Relaxed surfaces of ScAl (Pm-3m)

Miller indices refer to the conventional cell with roughly a = 3.4 Å. A slab's termination, or an adsorbate's site, needn't be the most stable one. Unless it was free, the lattice is the bulk crystal's, which may come from another functional.

A (210) slab (20 Al and 20 Sc atoms), relaxed in r2SCAN:
40
Lattice="3.3702 0 0 0 15.0719 0 0 0 29.9719" pbc="T T F"
Sc 0 0.211 7.612
Al 1.685 2.366 8.346
Al 1.685 9.716 8.357
Sc 0 11.981 8.594
Sc 0 4.645 8.872
Al 1.685 6.943 9.421
Al 1.685 14.118 9.672
Sc 0 9 10.534
Sc 0 1.371 10.563
Al 1.685 11.374 10.927
Al 1.685 3.714 11.111
Sc 0 6.014 11.853
Sc 0 13.537 12.031
Al 1.685 0.743 12.818
Al 1.685 8.26 12.766
Sc 0 10.609 13.337
Sc 0 3.046 13.49
Al 1.685 5.326 14.19
Al 1.685 12.774 14.356
Sc 0 7.55 14.967
Sc 0 15.058 15.005
Al 1.685 9.834 15.616
Al 1.685 2.21 15.782
Sc 0 4.49 16.482
Sc 0 11.999 16.635
Al 1.685 6.793 17.154
Al 1.685 14.348 17.206
Sc 0 9.071 17.941
Sc 0 1.522 18.119
Al 1.685 3.822 18.861
Al 1.685 11.234 19.045
Sc 0 6.165 19.408
Sc 0 13.608 19.438
Al 1.685 8.49 20.3
Al 1.685 0.593 20.551
Sc 0 2.89 21.1
Sc 0 10.627 21.378
Al 1.685 5.17 21.626
Al 1.685 12.892 21.615
Sc 0 7.325 22.36
